Relaxed point defects in SmInO3 (Pnma)

Each is one defect in a periodic cell, named by the atoms that it adds and removes. Nearby atoms may have rearranged, and its site needn't be the most stable one. Unless it was free, the lattice is the bulk crystal's, which may come from another functional.

One interstitial In atom (In17O48Sm16, charge +1), loosely relaxed in r2SCAN:
81
Lattice="0 0 11.1489 -5.896 -8.1346 5.5745 5.896 -8.1346 5.5745" pbc="T T T"
Sm -0.428 -2.184 2.914
O 1.218 -3.408 3.929
O -1.717 -3.704 4.526
O -0.115 -6.121 4.891
Sm 3.238 -6.344 5.54
In 0.044 -8.165 5.647
In 0.177 -4.091 5.63
Sm -2.25 -6.066 5.741
O 0.319 -2.05 6.334
O -4.191 -7.343 6.518
O 2.114 -4.613 6.571
O 1.773 -7.613 6.735
O 4.665 -7.512 7.154
O -1.146 -7.512 7.307
O -0.958 -4.593 7.384
O -2.611 -10.053 7.615
O 3.249 -10.236 7.663
In -2.987 -8.082 8.278
In -2.942 -12.129 8.394
In 2.943 -8.205 8.393
Sm 0.449 -6.132 8.372
In -2.948 -4.089 8.381
Sm -0.332 -10.222 8.461
In 2.973 -4.11 8.489
Sm -0.394 -2.213 8.492
O -3.378 -6.079 9.023
O 2.684 -6.188 9.151
O -4.874 -8.594 9.304
O 1.199 -11.684 9.398
O 1.092 -3.736 9.381
O 1.089 -8.718 9.457
O -1.865 -11.218 9.966
O 4.104 -8.916 9.995
O -1.805 -3.657 10.13
O -1.937 -8.389 10.16
O -0.301 -6.118 10.503
In 0.796 -13.351 10.71
Sm 2.537 -10.367 11.023
Sm -3.451 -9.917 10.981
In 5.752 -8.25 11.093
In -0.016 -0.135 11.066
In -0.025 -8.149 11.204
Sm -2.557 -6.176 11.172
In -0.01 -4.092 11.19
Sm 3.26 -5.997 11.35
In -0.933 -11.729 11.762
O 0.319 -2.056 11.891
O 2.233 -12.581 12.029
O 0.352 -10.078 12.041
O -4.112 -7.701 12.164
O 1.727 -7.511 12.263
O 1.75 -4.553 12.306
O 4.601 -7.583 12.714
O -1.226 -7.514 12.934
O -1.082 -4.556 12.975
O -2.437 -10.271 13.071
O 3.302 -10.217 13.177
O -0.838 -12.418 13.768
Sm 0.421 -6.118 13.801
Sm 0.263 -14.39 13.944
In 2.963 -8.206 13.885
In -2.941 -4.16 13.919
In -2.969 -8.179 13.964
Sm -0.292 -10.084 14.241
O 2.651 -6.07 14.555
O -3.493 -6.124 14.849
O -4.654 -8.97 14.978
O 1.288 -11.519 15.137
O 1.232 -8.589 15.071
O 4.083 -8.892 15.597
O -1.756 -8.718 15.672
O -2.032 -11.81 16.001
O -0.322 -14.273 16.161
Sm 2.608 -10.256 16.639
In -0.024 -12.191 16.683
Sm -3.348 -10.182 16.656
O 0.32 -10.188 17.415
O 1.828 -12.829 17.748
O -1.1 -12.653 18.524
Sm 0.35 -14.338 18.988
O -0.514 -14.717 21.024

One interstitial In atom (In17O48Sm16, charge +2, atomic moments summing to 0.8 μB), loosely relaxed in r2SCAN:
81
Lattice="0 0 11.1489 -5.896 -8.1346 5.5745 5.896 -8.1346 5.5745" pbc="T T T"
Sm -0.312 -1.841 2.826
O 1.269 -3.161 3.853
O -0.471 -6.341 4.554
O -2.09 -3.661 4.604
In 0.837 -4.828 5.017
In -5.768 -8.03 5.633
Sm -2.576 -5.955 5.671
Sm 3.467 -6.35 5.811
In -0.869 -3.061 6.124
O 1.866 -7.817 6.58
O -4.11 -7.355 6.701
O 0.512 -1.693 6.702
O 1.847 -4.979 6.78
O -1.127 -7.555 7.218
O 4.82 -7.678 7.402
O -1.224 -4.705 7.388
O -2.665 -10.086 7.582
O 3.321 -10.17 7.721
In -2.948 -8.057 8.307
Sm 0.334 -6.153 8.295
In -2.955 -12.132 8.368
Sm -0.455 -10.187 8.409
In 2.937 -4.113 8.356
In 2.955 -8.165 8.459
Sm -0.34 -1.916 8.865
O 2.594 -6.19 9.137
O -3.265 -6.035 9.102
O 1.034 -11.689 9.345
O 1.095 -8.721 9.391
O 1.132 -3.562 9.445
O -4.778 -8.503 9.456
O -1.83 -8.594 10.011
O -1.844 -11.536 10.092
O -1.842 -3.404 10.113
O 4.158 -8.897 10.18
O -0.336 -14.231 10.391
O -0.323 -6.083 10.498
Sm 2.277 -10.205 10.925
Sm -3.299 -9.982 11.035
In -0.1 -12.215 11.139
In -0.063 -8.144 11.077
In -0.032 -4.052 11.174
Sm -2.614 -6.067 11.256
Sm 3.301 -6.001 11.276
O 0.188 -10.148 11.84
O 0.313 -1.986 11.771
O 1.812 -12.528 12.132
O 1.778 -7.603 12.186
O -4.123 -7.442 12.268
O 1.76 -4.617 12.274
O -1.237 -7.679 12.789
O -1.19 -12.865 12.852
O 4.629 -7.357 12.928
O -1.173 -4.65 12.861
O 3.513 -10.205 13.012
O -2.647 -10.236 13.209
Sm 0.315 -6.252 13.523
Sm 0.401 -14.178 13.923
In 2.948 -8.164 13.905
In 2.899 -12.147 13.979
Sm -0.432 -10.21 14.02
In -2.967 -8.118 13.951
O -3.31 -6.081 14.657
O 0.996 -11.797 14.867
O 1.227 -8.826 14.933
O 2.326 -5.927 14.913
O -4.629 -8.673 15.131
O -1.75 -8.865 15.564
O -1.9 -11.827 15.725
O 4.093 -8.571 15.708
O -0.378 -14.212 16.062
Sm -3.288 -10.235 16.567
In -0.013 -12.18 16.707
Sm 2.556 -10.096 16.738
In -0.022 -8.202 16.651
In -0.04 -16.163 16.815
O 0.303 -10.186 17.399
O 1.826 -12.638 17.709
O -1.145 -12.596 18.5
Sm 0.384 -14.09 19.385
In 2.934 -12.201 19.471

O in place of one Sm atom (In16O49Sm15, charge +1, atomic moments summing to 1.7 μB), loosely relaxed in r2SCAN:
80
Lattice="0 0 11.1489 -5.896 -8.1346 5.5745 5.896 -8.1346 5.5745" pbc="T T T"
Sm -0.347 -2.13 2.946
O 1.148 -3.644 3.855
O -1.764 -3.489 4.476
O -0.309 -6.104 4.873
Sm 3.218 -6.109 5.479
In 0.029 -0.082 5.548
In 0.002 -8.121 5.623
In 0 -4.088 5.61
Sm -2.547 -6.113 5.682
O 0.361 -2.077 6.33
O -3.897 -7.808 6.409
O 1.871 -4.615 6.635
O 1.848 -7.57 6.661
O 4.736 -7.262 7.294
O -1.129 -7.611 7.353
O -1.119 -4.567 7.357
O 3.343 -10.098 7.617
O -2.622 -10.178 7.659
Sm 0.299 -6.089 8.328
In 2.942 -12.185 8.352
In -3.076 -8.072 8.366
In 2.875 -8.139 8.431
In 2.881 -4.078 8.424
Sm -0.414 -10.122 8.477
Sm -0.413 -2.12 8.471
O -3.118 -6.106 9.102
O 2.582 -6.108 9.145
O 1.102 -11.666 9.321
O 1.104 -3.547 9.443
O -4.69 -8.88 9.49
O 1.134 -8.733 9.473
O 4.128 -8.707 10.043
O -1.81 -8.744 10.069
O -1.821 -3.495 10.081
O -1.824 -11.823 10.17
O -0.339 -14.25 10.373
O -0.317 -6.116 10.503
Sm -3.291 -10.248 11.028
In 0.103 -12.285 11.1
Sm 2.569 -10.225 11.071
In -0.045 -8.186 11.167
In -0.043 -4.037 11.175
Sm -2.584 -6.102 11.253
Sm 3.252 -6.116 11.322
O 0.288 -10.265 11.887
O 0.293 -1.966 11.89
O 2.01 -12.54 11.975
O 1.777 -7.652 12.195
O -4.11 -7.571 12.214
O 1.787 -4.569 12.179
O 4.747 -7.574 12.813
O -1.156 -13.104 12.87
O -1.148 -7.634 12.905
O -1.149 -4.606 12.903
O -2.559 -10.249 13.195
O 3.273 -10.17 13.241
O -0.563 -14.251 13.439
Sm 0.356 -6.119 13.823
In 2.81 -12.278 13.939
In -2.964 -8.162 13.927
In 2.966 -8.164 13.907
Sm -0.352 -10.062 14.089
O 2.627 -6.104 14.483
O -3.288 -6.107 14.666
O -4.768 -8.745 14.922
O 1.151 -8.554 15.013
O 1.193 -11.458 15.052
O -1.772 -11.63 15.604
O -1.762 -8.71 15.631
O 4.065 -8.537 15.756
O -0.327 -14.239 16.209
Sm -3.326 -10.125 16.636
Sm 2.598 -10.12 16.604
In 0.023 -12.123 16.685
In -5.794 -8.077 16.67
O 0.356 -10.13 17.482
O 1.804 -12.738 17.765
O -1.148 -12.761 18.374
Sm 0.406 -14.222 19.318
In -2.94 -12.183 19.472

O in place of one Sm atom (In16O49Sm15, charge -1), loosely relaxed in r2SCAN:
80
Lattice="0 0 11.1489 -5.896 -8.1346 5.5745 5.896 -8.1346 5.5745" pbc="T T T"
Sm -0.346 -2.109 2.942
O 1.133 -3.653 3.805
O -1.759 -3.465 4.463
O -0.348 -6.108 4.809
Sm 3.256 -6.11 5.507
In -0.001 -8.114 5.588
In 0 -4.1 5.58
In 0.009 -0.024 5.55
Sm -2.57 -6.11 5.672
O 0.347 -2.088 6.278
O -3.909 -7.786 6.409
O 1.796 -7.545 6.641
O 1.812 -4.648 6.621
O -1.155 -7.599 7.31
O 4.715 -7.288 7.255
O -1.155 -4.607 7.303
O 3.346 -10.1 7.608
O -2.668 -10.138 7.688
In -2.917 -12.175 8.343
Sm 0.293 -6.097 8.293
In 2.939 -12.187 8.362
Sm -0.415 -10.151 8.426
In -3.091 -8.059 8.361
In 2.885 -8.14 8.372
In 2.886 -4.075 8.37
Sm -0.42 -2.069 8.423
O -3.126 -6.106 9.132
O 2.555 -6.106 9.063
O 1.188 -11.535 9.415
O 1.111 -8.669 9.416
O 1.088 -3.576 9.393
O -4.722 -8.847 9.486
O -1.806 -8.727 10.062
O 4.084 -8.644 10.073
O -1.809 -3.492 10.062
O -0.326 -14.246 10.294
O -1.875 -11.82 10.257
O -0.288 -6.112 10.506
Sm -3.309 -10.2 11.025
In 0.087 -12.299 11.094
Sm 2.555 -10.208 11.062
In -0.029 -8.198 11.153
Sm 3.22 -6.11 11.171
In -0.03 -4.021 11.152
Sm -2.548 -6.109 11.27
O 0.299 -10.243 11.9
O 0.299 -1.978 11.899
O 1.992 -12.561 11.975
O 1.847 -4.545 12.148
O 1.834 -7.653 12.167
O -4.024 -7.645 12.175
O -1.18 -13.071 12.828
O -1.122 -7.623 12.904
O -1.121 -4.603 12.9
O 4.917 -7.905 13.092
O -2.55 -10.25 13.187
O 3.224 -10.212 13.261
O -0.574 -14.246 13.451
Sm 0.395 -6.111 13.797
In 2.8 -12.292 13.933
In -2.961 -8.165 13.94
In 2.979 -8.174 13.921
Sm -0.347 -10.098 14.091
O 2.664 -6.104 14.48
O -3.333 -6.108 14.638
O -4.702 -8.834 14.998
O 1.134 -8.558 14.962
O 1.168 -11.503 15.055
O -1.813 -11.7 15.644
O -1.759 -8.746 15.617
O 4.015 -8.531 15.837
Sm 2.584 -10.159 16.596
Sm -3.338 -10.15 16.641
O -0.414 -14.244 16.691
In 0.008 -12.194 16.695
In -5.809 -8.057 16.669
O 0.348 -10.127 17.428
O 1.879 -12.697 17.739
O -0.979 -12.443 18.657
Sm 0.364 -14.24 19.197

O in place of one Sm atom (In16O49Sm15, charge -3), loosely relaxed in r2SCAN:
80
Lattice="0 0 11.1489 -5.896 -8.1346 5.5745 5.896 -8.1346 5.5745" pbc="T T T"
Sm -0.33 -2.041 2.842
O 1.091 -3.677 3.742
O -1.748 -3.357 4.436
O -0.382 -6.065 4.823
In -0.035 -4.015 5.543
In -5.813 -8.054 5.578
In 0.007 -8.106 5.608
Sm -2.558 -6.091 5.706
Sm 3.332 -5.927 5.679
O -3.797 -7.848 6.333
O 0.325 -2.02 6.298
O 1.777 -4.488 6.599
O 1.719 -7.4 6.675
O 4.342 -7.527 7.07
O -1.164 -7.531 7.314
O -1.17 -4.565 7.279
O -2.669 -10.147 7.624
O 3.3 -10.126 7.631
O 5.621 -7.831 7.807
Sm 0.321 -6.011 8.226
In 2.939 -12.161 8.383
In -3.077 -8.081 8.353
In 2.818 -8.15 8.384
Sm -0.447 -10.209 8.506
Sm -0.428 -2.01 8.468
O -3.173 -6.116 9.102
O 2.538 -6.071 9.081
O 1.112 -3.56 9.355
O 1.161 -11.584 9.465
O 1.108 -8.724 9.455
O -4.625 -8.934 9.566
O -1.849 -11.711 10.116
O -1.802 -8.739 10.061
O -1.827 -3.588 10.087
O 3.963 -8.503 10.194
O -0.314 -14.248 10.344
O -0.301 -6.112 10.433
Sm -3.295 -10.215 11.083
Sm 2.527 -10.188 11.087
In -5.87 -8.131 11.091
In 0.023 -4.069 11.123
In 0.048 -12.276 11.201
In -0.038 -8.148 11.153
Sm 3.279 -6.207 11.155
Sm -2.56 -6.051 11.243
O 0.336 -2.056 11.814
O 0.293 -10.164 11.901
O 2.019 -12.516 11.98
O -4.042 -7.555 12.192
O 1.8 -7.623 12.229
O 1.837 -4.672 12.166
O -1.273 -12.687 12.749
O -1.139 -7.524 12.872
O -1.123 -4.589 12.877
O 4.867 -7.823 13.034
O 3.214 -10.194 13.272
O -2.603 -10.122 13.251
Sm 0.418 -6.068 13.82
In 2.811 -12.277 13.937
In -2.92 -12.189 13.939
In -2.943 -8.095 13.939
In 2.977 -8.139 13.97
Sm -0.364 -10.139 14.08
O 2.671 -6.096 14.602
O -3.316 -6.067 14.665
O -4.71 -8.744 14.983
O 1.154 -8.607 15.012
O 1.192 -11.491 15.094
O -1.697 -8.719 15.581
O -1.788 -11.636 15.675
O 4.153 -8.757 15.676
O -0.369 -14.212 16.647
Sm 2.611 -10.189 16.586
Sm -3.322 -10.084 16.579
In 0.006 -12.162 16.731
O 0.379 -10.108 17.498
O 1.872 -12.676 17.766
O -0.988 -12.462 18.648
Sm 0.359 -14.232 19.222
In -2.94 -12.185 19.463

O in place of one Sm atom (In16O49Sm15, charge -5), loosely relaxed in r2SCAN:
80
Lattice="0 0 11.1489 -5.896 -8.1346 5.5745 5.896 -8.1346 5.5745" pbc="T T T"
Sm -0.312 -1.908 2.863
O 0.99 -3.744 3.64
O -1.81 -3.483 4.524
O -0.356 -6.053 4.842
In -0.005 -3.989 5.54
Sm 3.201 -5.973 5.64
In -0.023 -8.076 5.708
Sm -2.518 -6.025 5.746
O -3.725 -7.823 6.095
O 0.311 -1.993 6.306
O 3.839 -7.961 6.469
O 1.831 -4.347 6.56
O 1.483 -7.187 6.865
O -1.135 -4.503 7.326
O -1.257 -7.516 7.383
O -2.707 -10.095 7.587
O 3.294 -10.207 7.741
O -5.641 -7.987 7.84
In -3.436 -8.03 8.23
In -2.976 -12.113 8.313
In 2.916 -8.055 8.334
Sm 0.249 -5.988 8.344
In 2.941 -12.203 8.384
Sm -0.505 -10.076 8.536
Sm -0.377 -2.139 8.452
O -3.176 -6.076 9.048
O 2.594 -6.077 9.159
O 1.083 -11.605 9.424
O 1.115 -3.653 9.383
O 1.153 -8.703 9.459
O -4.476 -9.061 9.779
O -1.827 -11.597 10.044
O -1.783 -8.648 10.15
O 4.067 -8.594 10.082
O -1.854 -3.61 10.126
O -0.383 -14.251 10.329
O -0.331 -6.138 10.541
Sm 2.519 -10.198 10.987
In -5.831 -8.095 11.055
In 0.006 -12.295 11.194
Sm -3.193 -10.186 11.233
In -0.005 -8.157 11.199
Sm -2.6 -6.119 11.196
In -0.007 -4.099 11.182
In 0.001 -16.161 11.297
Sm 3.417 -6.109 11.282
O 0.288 -2.111 11.797
O 0.274 -10.196 11.921
O 1.959 -12.526 12.007
O 1.851 -4.623 12.144
O 1.814 -7.596 12.215
O -4.02 -7.585 12.262
O -1.346 -12.84 12.673
O 4.751 -7.571 12.822
O -1.206 -4.747 12.844
O -1.038 -7.703 13.04
O 3.229 -10.189 13.148
O -2.583 -10.143 13.419
Sm 0.429 -6.07 13.849
In 2.783 -12.206 13.94
In 3.004 -8.154 13.899
In -2.867 -12.246 13.971
In -2.944 -8.069 14.04
Sm -0.32 -10.005 14.135
O 2.69 -6.071 14.549
O -3.32 -6.068 14.725
O -4.748 -8.769 14.956
O 1.245 -11.366 15.122
O 1.248 -8.506 15.126
O 4.302 -8.897 15.361
O -1.644 -8.73 15.639
O -1.735 -11.623 15.685
O -0.251 -14.179 16.36
Sm -3.364 -10.093 16.529
In 0.083 -12.125 16.729
Sm 2.782 -10.012 16.663
O 0.444 -10.075 17.562
O 1.819 -12.789 17.829
O -1.107 -12.598 18.507
Sm 0.354 -14.218 19.293

O in place of one Sm atom (In16O49Sm15, charge -2, atomic moments summing to 0.9 μB), loosely relaxed in r2SCAN:
80
Lattice="0 0 11.1489 -5.896 -8.1346 5.5745 5.896 -8.1346 5.5745" pbc="T T T"
Sm -0.363 -2.044 2.905
O 1.121 -3.609 3.792
O -1.734 -3.426 4.435
O -0.378 -6.107 4.804
In -0.003 -4.089 5.565
In 0.006 -0.03 5.569
Sm -2.576 -6.138 5.698
Sm 3.336 -6.144 5.651
O 0.341 -2.083 6.314
O -3.904 -7.823 6.43
O 1.745 -7.542 6.618
O 1.854 -4.603 6.576
O 4.606 -7.6 7.152
O -1.161 -7.628 7.307
O -1.161 -4.647 7.272
O 3.302 -10.184 7.617
O -2.673 -10.159 7.708
In 2.935 -8.149 8.311
Sm 0.299 -6.116 8.26
Sm -0.419 -10.162 8.432
In -3.09 -8.069 8.374
In 2.852 -4.029 8.376
Sm -0.451 -2.031 8.479
O 2.556 -6.085 8.993
O -3.123 -6.105 9.114
O 1.194 -11.548 9.393
O 1.142 -8.668 9.4
O 1.049 -3.592 9.376
O -4.718 -8.844 9.512
O -1.813 -8.706 10.076
O 4.053 -8.594 10.113
O -1.824 -3.548 10.068
O -1.825 -11.749 10.217
O -0.322 -14.246 10.321
O -0.283 -6.133 10.47
Sm -3.322 -10.21 11.014
Sm 2.567 -10.195 11.029
In 0.108 -12.287 11.071
In -0.014 -8.189 11.14
Sm 3.239 -6.135 11.099
In 0.042 -16.208 11.184
In -0.017 -4.067 11.155
Sm -2.55 -6.12 11.259
O 2.01 -12.554 11.948
O 0.323 -10.212 11.877
O 0.326 -2.061 11.892
O -4.035 -7.628 12.196
O 1.831 -7.616 12.184
O 1.852 -4.619 12.173
O -1.116 -12.764 12.885
O -1.117 -7.641 12.905
O -1.133 -4.675 12.875
O 4.903 -7.877 13.08
O -2.581 -10.211 13.19
O 3.221 -10.219 13.226
O -0.414 -13.72 13.624
Sm 0.411 -6.137 13.808
In 2.794 -12.29 13.913
In 2.968 -8.167 13.922
In -2.941 -4.082 13.933
In -2.975 -8.159 13.953
Sm -0.363 -10.111 14.052
O 2.657 -6.123 14.614
O -3.336 -6.11 14.659
O 1.104 -8.573 14.931
O -4.713 -8.816 15.043
O 1.166 -11.494 15.051
O -1.767 -8.754 15.616
O -1.85 -11.711 15.672
O 4.064 -8.689 15.702
Sm 2.59 -10.194 16.595
O -0.404 -14.245 16.684
In -0.002 -12.201 16.685
Sm -3.338 -10.143 16.67
In -0.011 -8.129 16.715
O 0.335 -10.142 17.424
O 1.87 -12.719 17.734
O -0.984 -12.456 18.661
Sm 0.358 -14.238 19.215
In -2.918 -12.22 19.519

O in place of one Sm atom (In16O49Sm15, charge -4, atomic moments summing to 0.9 μB), loosely relaxed in r2SCAN:
80
Lattice="0 0 11.1489 -5.896 -8.1346 5.5745 5.896 -8.1346 5.5745" pbc="T T T"
In -2.956 -4.082 2.824
Sm -0.362 -2.076 2.914
O 1.131 -3.696 3.775
O -1.764 -3.449 4.486
O -0.364 -6.054 4.839
In 5.838 -8.089 5.646
Sm 3.187 -5.908 5.638
In -0.028 -4.043 5.567
In 0.023 -8.064 5.701
Sm -2.569 -6.136 5.721
O 0.31 -1.965 6.186
O 3.774 -7.987 6.315
O -3.917 -7.827 6.378
O 1.8 -4.328 6.624
O 1.516 -7.169 6.878
O -1.229 -7.47 7.343
O -1.108 -4.479 7.366
O -2.601 -10.121 7.61
O 3.271 -10.196 7.757
O 5.317 -7.942 7.871
In 3.027 -8.027 8.338
In -3.08 -8.064 8.351
Sm 0.312 -5.964 8.361
Sm -0.325 -2.149 8.363
Sm -0.391 -10.182 8.516
O -3.16 -6.083 9.101
O 2.607 -6.049 9.156
O 1.103 -11.674 9.447
O 1.143 -3.607 9.417
O -4.608 -8.914 9.529
O 1.166 -8.714 9.451
O -1.809 -11.651 10.082
O -1.786 -8.695 10.084
O 3.967 -8.539 10.238
O -1.871 -3.692 10.198
O -0.369 -14.275 10.35
O -0.292 -6.137 10.562
Sm 2.526 -10.204 11.005
Sm -3.289 -10.199 11.098
In -0.007 -8.181 11.176
Sm -2.556 -6.048 11.232
In 0.024 -4.07 11.186
In 0.022 -12.315 11.25
Sm 3.369 -6.186 11.285
O 0.3 -10.209 11.936
O 0.314 -2.077 11.88
O 2 -12.575 12
O -4.039 -7.574 12.187
O 1.867 -4.617 12.165
O 1.778 -7.617 12.272
O -1.34 -12.879 12.7
O 4.789 -7.565 12.851
O -1.113 -4.63 12.933
O -1.073 -7.647 12.979
O 3.265 -10.211 13.144
O -2.577 -10.125 13.267
Sm 0.456 -6.103 13.844
In 2.807 -12.228 13.938
In 3.036 -8.185 13.915
In -2.841 -12.203 13.976
In -2.959 -8.099 13.954
Sm -0.335 -9.976 14.137
O 2.723 -6.094 14.538
O -3.316 -6.096 14.694
O -4.707 -8.768 14.992
O 1.25 -11.361 15.084
O 1.225 -8.485 15.097
O 4.344 -9.015 15.325
O -1.7 -11.477 15.63
O -1.725 -8.615 15.678
O -0.338 -14.151 16.272
In 0.045 -16.178 16.59
Sm -3.347 -10.058 16.589
In 0.072 -12.143 16.675
Sm 2.771 -10.08 16.666
O 0.455 -10.073 17.521
O 1.83 -12.752 17.816
O -1.044 -12.566 18.511
Sm 0.352 -14.197 19.322
In -2.915 -12.146 19.458

O in place of one In atom (In15O49Sm16, charge +1, atomic moments summing to 1.7 μB), loosely relaxed in r2SCAN:
80
Lattice="0 0 11.1489 -5.896 -8.1346 5.5745 5.896 -8.1346 5.5745" pbc="T T T"
Sm -0.315 -1.906 2.617
In -2.924 -4.055 2.827
O 1.14 -3.354 3.843
O -1.971 -3.648 4.694
O -0.311 -6.017 4.879
O -5.452 -7.612 5.508
In -0.06 -8.097 5.608
Sm -2.528 -5.902 5.62
In 0.006 -3.959 5.555
Sm 3.366 -6.284 5.693
O -4.263 -7.517 6.306
O 0.386 -1.983 6.375
O 1.849 -4.605 6.568
O 1.714 -7.551 6.71
O -1.333 -7.398 7.205
O -1.13 -4.479 7.332
O 4.662 -7.744 7.378
O -2.651 -10.136 7.585
O 3.265 -10.199 7.686
Sm 0.355 -5.979 8.166
In 2.978 -4.121 8.342
In -2.856 -8.156 8.45
In 2.828 -8.189 8.437
Sm -0.388 -10.382 8.472
Sm -0.411 -1.995 8.625
O -3.287 -6.132 9.09
O 2.573 -6.142 9.113
O -4.83 -8.482 9.215
O 1.031 -11.926 9.429
O 1.13 -3.586 9.351
O 1.14 -8.917 9.467
O -1.784 -11.838 10.126
O -1.745 -8.908 10.055
O 4.073 -8.632 10.14
O -1.834 -3.552 10.165
O -0.369 -6.157 10.333
O 0.008 -14.474 10.595
Sm -3.281 -10.32 11.083
Sm 2.605 -10.105 11.139
In -5.867 -8.161 11.139
In -0.006 -8.162 11.1
In 0.046 -4.162 11.139
In 0.008 -12.141 11.285
Sm 3.349 -6.144 11.269
Sm -2.563 -6.005 11.293
O 0.386 -2.168 11.74
O 0.361 -10.174 11.961
O 1.849 -7.686 12.143
O -4.085 -7.514 12.164
O 1.738 -12.816 12.337
O 1.777 -4.774 12.254
O -1.189 -12.973 12.816
O -1.15 -7.545 12.78
O 4.761 -7.546 12.887
O -1.138 -4.637 12.9
O -2.539 -10.209 13.2
O 3.281 -10.139 13.304
In -2.886 -8.123 13.85
Sm 0.369 -14.367 13.851
In 2.935 -8.099 13.938
Sm 0.372 -6.157 13.854
In 2.891 -4.067 13.922
In 2.935 -12.201 13.987
Sm -0.358 -10.107 14.142
O -3.233 -6.124 14.606
O 2.626 -6.075 14.674
O -4.645 -8.727 14.855
O 1.039 -8.496 14.938
O 1.184 -11.546 15.071
O -1.82 -11.646 15.646
O -1.778 -8.669 15.604
O 3.906 -8.547 15.748
O -0.324 -14.214 16.004
Sm -3.387 -10.113 16.512
Sm 2.573 -10.145 16.648
In -0.024 -12.179 16.711
O 0.32 -10.12 17.455
O 1.773 -12.724 17.822
O -1.12 -12.68 18.489
Sm 0.453 -14.212 19.331

O in place of one In atom (In15O49Sm16, charge -1), loosely relaxed in r2SCAN:
80
Lattice="0 0 11.1489 -5.896 -8.1346 5.5745 5.896 -8.1346 5.5745" pbc="T T T"
Sm -0.299 -2.085 2.723
O 1.051 -3.65 3.801
O -1.895 -3.686 4.66
O -0.313 -6.111 4.946
Sm 3.418 -6.239 5.505
In 0.015 -0.066 5.546
Sm -2.552 -6.035 5.645
In 0.004 -4.015 5.67
O 0.337 -2.047 6.427
O -4.163 -7.758 6.611
O 1.908 -7.696 6.593
O 1.823 -4.723 6.604
O -1.246 -7.617 7.253
O -1.175 -4.751 7.309
O -2.676 -10.152 7.544
O 5.285 -7.851 7.546
O 3.312 -10.142 7.63
Sm 0.389 -6.195 8.188
In 2.92 -4.093 8.329
In 2.9 -12.151 8.388
In 2.889 -8.188 8.413
In -2.884 -4.076 8.373
Sm -0.444 -10.151 8.469
In -2.959 -8.158 8.452
Sm -0.395 -1.795 8.705
O 2.666 -6.151 9.078
O -3.294 -6.133 9.105
O 0.978 -8.523 9.261
O 1.151 -3.446 9.377
O 1.196 -11.438 9.479
O -4.665 -8.876 9.491
O -1.847 -11.554 10.013
O 4.136 -8.778 9.997
O -1.756 -8.741 10.084
O -0.431 -13.971 10.23
O -1.862 -3.524 10.151
O -0.365 -6.089 10.344
In -0.031 -12.139 11.117
Sm -3.332 -10.17 11.066
Sm 2.595 -10.17 11.108
In 0.006 -8.114 11.143
In 0.029 -4.128 11.096
Sm 3.358 -6.119 11.283
Sm -2.576 -6.025 11.298
O 0.337 -2.176 11.775
O 0.333 -10.155 11.915
O 0.277 -15.542 11.996
O 1.954 -7.803 11.989
O -3.98 -7.663 12.051
O 1.787 -12.779 12.231
O 1.74 -4.793 12.234
O -1.187 -12.812 12.824
O -1.114 -7.458 12.822
O 4.756 -7.677 12.862
O -1.171 -4.539 12.899
O -2.547 -10.181 13.191
O 3.288 -10.214 13.25
In -2.892 -8.114 13.848
Sm 0.398 -14.007 13.919
In 2.863 -8.156 13.88
Sm 0.302 -5.971 13.926
In 2.921 -4.043 13.877
Sm -0.402 -10.213 14.099
O -3.231 -6.064 14.618
O 2.556 -6.112 14.58
O -4.678 -8.543 14.839
O 1.07 -11.787 14.951
O 1.075 -8.697 14.951
O -1.787 -8.642 15.606
O 3.929 -8.555 15.646
O -1.839 -11.651 15.664
O -0.333 -14.274 16.044
Sm -3.483 -10.014 16.488
Sm 2.602 -10.071 16.61
In -0.022 -8.161 16.71
In -0.035 -12.191 16.782
O 0.351 -10.165 17.442
O 1.746 -12.781 17.841
O -1.178 -12.816 18.455
Sm 0.389 -14.39 19.437

O in place of one In atom (In15O49Sm16, charge -3), loosely relaxed in r2SCAN:
80
Lattice="0 0 11.1489 -5.896 -8.1346 5.5745 5.896 -8.1346 5.5745" pbc="T T T"
Sm -0.393 -2.015 2.82
O 1.191 -3.487 3.834
O -1.839 -3.627 4.578
O -0.295 -6.057 4.862
In 0.05 -4.046 5.552
Sm -2.534 -6.088 5.651
Sm 3.381 -6.222 5.813
O 0.358 -2.003 6.221
O -3.9 -7.657 6.543
O 1.841 -4.623 6.685
O 1.703 -7.549 6.753
O -1.117 -7.498 7.258
O 4.606 -7.665 7.409
O -1.062 -4.493 7.357
O -2.562 -10.186 7.582
O 3.217 -10.23 7.794
Sm 0.402 -6.05 8.204
In -2.876 -8.133 8.327
Sm -0.305 -2.122 8.419
Sm -0.35 -10.237 8.469
In 2.905 -8.137 8.46
O -3.272 -6.102 9.051
O 2.566 -6.082 9.172
O -4.77 -8.648 9.275
O 1.176 -11.596 9.529
O 1.138 -8.749 9.457
O 1.201 -3.484 9.47
O -1.713 -8.738 10
O -1.764 -11.579 10.077
O -1.748 -3.533 10.096
O 4.072 -8.694 10.171
O -0.327 -6.098 10.38
O -0.297 -14.11 10.866
Sm 2.595 -10.21 11.042
Sm -3.32 -10.115 10.988
In 0.016 -8.135 11.143
Sm -2.537 -6.048 11.208
In 0.076 -4.122 11.192
In -0.032 -12.08 11.258
Sm 3.4 -6.129 11.301
O -3.896 -7.743 11.905
O 0.381 -10.118 11.99
O 0.365 -2.202 11.955
O 1.83 -7.6 12.149
O 1.88 -12.716 12.194
O 1.807 -4.798 12.302
O 4.708 -7.591 12.768
O -1.157 -7.459 12.776
O -1.137 -4.634 12.94
O -1.058 -12.679 13.063
O -2.536 -10.188 13.128
O 3.307 -10.161 13.258
Sm 0.401 -14.495 13.454
In -2.896 -8.123 13.784
Sm 0.442 -6.134 13.842
In 2.898 -8.177 13.888
In -2.897 -12.19 14.022
In 2.924 -12.203 13.965
In -3.009 -4.162 13.982
Sm -0.408 -10.188 14.164
O -3.424 -6.147 14.642
O -4.673 -8.684 14.693
O 2.787 -6.11 14.687
O 0.946 -8.44 14.795
O 1.225 -11.496 15.091
O 4.874 -8.506 15.396
O -1.792 -8.569 15.597
O -0.323 -14.224 15.836
O -1.824 -11.533 15.767
O 3.491 -8.425 15.961
In 0.051 -16.195 16.645
Sm -3.533 -9.843 16.591
In 0.002 -12.288 16.727
In 0.024 -8.13 16.711
Sm 2.598 -10.372 16.785
O 0.362 -10.159 17.431
O 1.965 -12.594 17.639
O -1.016 -12.831 18.534
In -2.887 -12.205 19.488
Sm 0.134 -14.715 19.963
